Relaxed surfaces of CoFeP (P-62m)

Miller indices refer to the conventional cell with roughly a = 5.7 Å, c = 3.4 Å. A slab's termination, or an adsorbate's site, needn't be the most stable one. Unless it was free, the lattice is the bulk crystal's, which may come from another functional.

A (11-21) slab (15 Co, 15 Fe and 15 P atoms, net moment 44 μB), relaxed in r2SCAN with the first 15 atoms held:
45
Lattice="6.6567 0 0 -0.6617 6.6237 0 0 0 24.0148" pbc="T T F"
Co 4.185 4.624 10.327
P 2.667 2.946 10.362
P 5.995 1.72 11.459
P 1.116 6.136 11.459
Fe 4.129 0.152 11.677
Fe -0.259 4.124 11.677
Co 4.185 2.726 12.025
Co 2.297 4.435 12.025
Fe 1.69 1.867 12.119
Co 5.963 6.588 12.521
P 4.444 4.91 12.556
P 3.555 1.477 13.653
P 1.116 3.685 13.653
Fe 5.907 2.117 13.872
Fe 1.519 6.088 13.872
P 4.269 2.162 7.036
P 1.726 4.463 7.036
Fe 2.949 0.037 7.365
Fe -0.256 2.938 7.365
Co 5.442 0.497 7.726
Fe 4.17 4.607 7.72
Co -0.046 5.464 7.726
P 0.919 1.016 7.994
Co 2.418 2.671 8.028
P 6.012 4.171 9.313
P 3.553 6.397 9.313
Fe 4.617 2.176 9.467
Fe 1.706 4.81 9.467
Co 2.384 0.773 9.813
Co 0.532 2.449 9.813
Fe 5.91 6.53 9.945
Co 5.926 4.647 14.23
Co 4.035 6.359 14.23
Fe 3.456 3.818 14.415
Co 1.741 1.924 14.716
P 0.201 0.222 14.754
Fe 4.051 1.454 16.018
Fe 1.044 4.175 16.018
P 5.407 3.499 16.096
P 2.945 5.728 16.096
Co 1.693 0.023 16.387
Co -0.146 1.687 16.387
Fe 5.235 5.784 16.504
Co 3.4 3.757 16.829
P 1.945 2.149 17.012

A (20-21) slab (18 Co, 18 Fe and 18 P atoms, net moment 52.1 μB), relaxed in r2SCAN with the first 20 atoms held:
54
Lattice="5.6989 0 0 2.8495 8.4672 0 0 0 25.5677" pbc="T T F"
Fe 4.558 8.14 10.477
Co 4.229 5.59 11.08
P 5.699 0.877 11.749
Fe 4.558 3.041 11.683
Co 3.585 0.661 12.051
Co 6.434 4.848 12.115
P 5.699 6.988 12.083
Fe 7.981 6.988 12.083
P 2.849 4.631 12.417
Fe 1.709 2.468 12.482
Co 4.229 8.386 13.085
Fe 4.558 5.836 13.689
P 5.699 3.673 13.754
P 2.849 1.316 14.088
Fe 5.131 1.316 14.088
Co 3.585 3.456 14.056
Co 6.434 7.643 14.12
P 2.849 7.427 14.422
Fe 7.407 5.263 14.487
Co 1.379 2.714 15.091
Co 4.236 0.105 7.255
P 2.811 3.815 7.719
Fe 7.454 5.943 7.758
P 5.771 1.475 7.913
Co 6.411 3.603 8.034
P 5.578 7.328 8.147
Fe 2.326 1.275 8.213
Co 3.491 7.795 8.166
Fe 4.398 5.34 8.468
Co 4.224 2.751 8.97
Fe 4.457 0.229 9.666
P 2.844 6.554 9.791
P 5.673 4.185 10.046
Co 6.394 6.34 10.005
Co 0.697 2.038 10.084
Fe 2.275 4.178 10.073
P 2.831 1.875 10.439
P 5.72 6.424 15.748
Fe 1.747 0.143 15.78
P 2.844 4.118 16.115
Fe 5.14 4.116 16.083
Co 3.578 6.251 16.053
Co 3.534 1.956 16.165
P 5.68 1.73 16.402
Fe 7.243 8.088 16.624
Co 7.097 5.522 17.178
Fe 1.58 2.964 17.705
Fe 5.206 7.122 17.923
Co 0.685 0.564 18.03
P 2.822 0.951 18.108
Co 3.582 4.751 18.112
P 2.882 6.933 18.106
Fe 4.571 2.48 18.369
P 5.689 4.526 18.45

A (21-31) slab (21 Co, 21 Fe and 21 P atoms, net moment 62.7 μB), relaxed in r2SCAN with the first 22 atoms held:
63
Lattice="6.6567 0 0 1.116 8.8638 0 0 0 25.3717" pbc="T T F"
Fe 6.398 5.136 11.06
Co 2.297 5.524 11.319
Co 5.963 7.732 11.267
P 5.995 2.753 11.443
Co 4.185 3.868 11.742
P 4.444 6.116 11.716
P 1.778 0.614 11.989
Fe 4.129 1.288 12.043
Fe 1.69 3.059 12.046
Fe 1.519 7.583 12.699
Co 6.624 1.315 12.907
Co 4.074 7.97 12.959
P 1.116 5.2 13.083
Co 5.963 6.314 13.382
P 6.222 8.562 13.356
P 3.555 3.061 13.629
Fe 5.907 3.735 13.683
Fe 3.468 5.505 13.686
Fe 2.181 1.165 14.339
Co 1.745 3.761 14.547
Co 4.736 1.553 14.599
P 2.894 7.646 14.723
P 4.085 2.024 6.929
Fe 6.222 2.849 7.397
Fe 4.029 4.356 7.443
P 3.514 6.685 7.83
Fe 2.923 0.082 7.885
Co 2.331 2.782 7.988
Co 5.392 0.631 8.055
P 0.87 1.163 8.348
Co 1.731 7.85 8.455
P 6.108 4.747 8.586
Fe 1.685 5.329 8.708
Fe 5.862 7.103 8.716
Fe 4.634 2.696 9.392
Co 4.206 5.362 9.596
Co 0.516 3.133 9.68
P 4.239 0.329 9.828
P 2.655 3.689 10.034
Co 2.403 1.421 10.107
P 1.114 7.026 10.329
Fe 3.466 7.711 10.289
Fe 6.568 0.61 10.399
P 6.86 2.149 15.014
Co 7.724 8.756 15.059
P 5.318 5.463 15.251
Fe 1.006 6.209 15.358
Fe 5.26 7.934 15.368
Fe 3.962 3.573 16.024
Co 3.506 6.168 16.158
Co 6.565 4.003 16.281
P 3.589 1.259 16.46
Co 1.702 2.254 16.625
P 2.004 4.459 16.859
Fe 2.832 8.656 16.892
Fe 5.848 1.58 16.974
P 7.172 8.138 17.127
Fe 5.831 6.105 17.5
Co 1.646 6.439 17.746
Co 5.188 8.523 17.814
P 5.316 3.534 17.996
Co 3.649 4.856 18.261
P 3.725 7.016 18.359

A (10-10) slab (9 Co, 9 Fe and 9 P atoms, net moment 21.2 μB), relaxed in r2SCAN:
27
Lattice="3.44 0 0 0 5.6989 0 0 0 27.9632" pbc="T T F"
Fe 1.72 1.327 7.165
P 0 2.833 7.246
Co 0 4.959 7.738
Fe 1.72 3.348 8.945
P 1.72 5.667 8.952
Co 0 1.454 9.065
Co 0 4.97 10.301
P 0 2.858 10.661
Fe 1.72 1.137 11.025
Fe 1.72 3.987 11.976
P 0 5.679 12.327
Co 0 2.103 12.697
Fe 1.72 0.543 13.982
P 1.72 2.843 13.982
Co 0 4.305 13.982
Co 0 2.103 15.266
P 0 5.679 15.636
Fe 1.72 3.987 15.987
Fe 1.72 1.137 16.938
P 0 2.858 17.302
Co 0 4.97 17.662
Co 0 1.454 18.898
Fe 1.72 3.348 19.018
P 1.72 5.667 19.011
Co 0 4.959 20.225
P 0 2.833 20.717
Fe 1.72 1.327 20.798
